Relaxed structures: Pd(111) on BaO(001) (rock salt structure)

The metal film is strained to fit the substrate, and the learned potential PET-MAD placed it. DFT then relaxed the substrate's upper half and the film's two nearest planes, with the rest of the film rigid.

The substrate's slab alone (21 Ba and 21 O atoms), relaxed in r2SCAN+rVV10:
42
Lattice="3.9016 3.9016 0 -15.6065 11.7049 0 0 0 26.2225" pbc="T T F"
Ba -1.952 1.947 5.5
Ba 1.949 1.947 5.5
Ba -5.854 5.848 5.5
Ba -1.952 5.848 5.5
Ba -9.756 9.75 5.5
Ba -5.854 9.75 5.5
Ba -9.756 13.652 5.5
O -3.928 3.886 5.596
O -0.027 3.886 5.596
O 3.875 3.886 5.596
O -7.83 7.787 5.596
O -3.928 7.787 5.596
O -11.732 11.689 5.596
O -7.83 11.689 5.596
Ba 0 0 8.231
O -1.951 1.951 8.231
O 1.951 1.951 8.231
Ba -3.902 3.902 8.231
Ba 0 3.902 8.231
O -5.852 5.852 8.231
O -1.951 5.852 8.231
Ba -7.803 7.803 8.231
Ba -3.902 7.803 8.231
O -9.754 9.754 8.231
O -5.853 9.754 8.231
Ba -11.705 11.705 8.231
Ba -7.803 11.705 8.231
O -9.754 13.656 8.231
O -3.879 3.908 10.861
O 0.023 3.908 10.861
O -7.78 7.81 10.861
O -3.879 7.81 10.861
O -15.584 11.711 10.861
O -11.682 11.711 10.861
O -7.78 11.711 10.861
Ba -1.954 1.952 10.954
Ba 1.948 1.951 10.954
Ba -5.856 5.853 10.954
Ba -1.954 5.853 10.954
Ba -9.757 9.755 10.954
Ba -5.856 9.755 10.954
Ba -9.757 13.656 10.954

The strained film alone (64 Pd atoms), relaxed in r2SCAN+rVV10:
64
Lattice="3.9016 3.9016 0 -15.6065 11.7049 0 0 0 26.2225" pbc="T T F"
Pd -0.777 0.73 13.259
Pd 1.174 2.681 13.259
Pd -1.509 3.413 13.259
Pd -4.191 4.144 13.259
Pd 0.442 5.364 13.259
Pd -2.24 6.095 13.259
Pd -4.923 6.827 13.259
Pd -7.605 7.558 13.259
Pd -10.288 8.29 13.259
Pd -2.972 8.777 13.259
Pd -5.654 9.509 13.259
Pd -8.337 10.241 13.259
Pd -11.019 10.972 13.259
Pd -13.701 11.704 13.259
Pd -9.068 12.923 13.259
Pd -11.751 13.655 13.259
Pd -0.374 2.278 15.512
Pd -3.057 3.009 15.512
Pd 1.577 4.228 15.512
Pd -1.106 4.96 15.512
Pd -3.788 5.691 15.512
Pd -6.47 6.423 15.512
Pd -9.153 7.155 15.512
Pd -1.837 7.642 15.512
Pd -4.52 8.374 15.512
Pd -7.202 9.105 15.512
Pd -9.884 9.837 15.512
Pd -12.567 10.569 15.512
Pd -7.933 11.788 15.512
Pd -10.616 12.519 15.512
Pd -13.298 13.251 15.512
Pd -11.347 15.202 15.512
Pd 0.762 1.142 17.727
Pd -1.921 1.874 17.727
Pd 2.713 3.093 17.727
Pd 0.03 3.824 17.727
Pd -2.652 4.556 17.727
Pd -5.334 5.288 17.727
Pd -8.017 6.019 17.727
Pd -0.701 6.507 17.727
Pd -3.384 7.238 17.727
Pd -6.066 7.97 17.727
Pd -8.748 8.701 17.727
Pd -11.431 9.433 17.727
Pd -6.798 10.652 17.727
Pd -9.48 11.384 17.727
Pd -12.162 12.115 17.727
Pd -10.211 14.066 17.727
Pd -0.783 0.736 19.974
Pd 1.168 2.686 19.974
Pd -1.514 3.418 19.974
Pd -4.197 4.15 19.974
Pd 0.437 5.369 19.974
Pd -2.246 6.1 19.974
Pd -4.928 6.832 19.974
Pd -7.61 7.563 19.974
Pd -10.293 8.295 19.974
Pd -2.977 8.783 19.974
Pd -5.66 9.514 19.974
Pd -8.342 10.246 19.974
Pd -11.024 10.977 19.974
Pd -13.707 11.709 19.974
Pd -9.074 12.928 19.974
Pd -11.756 13.66 19.974
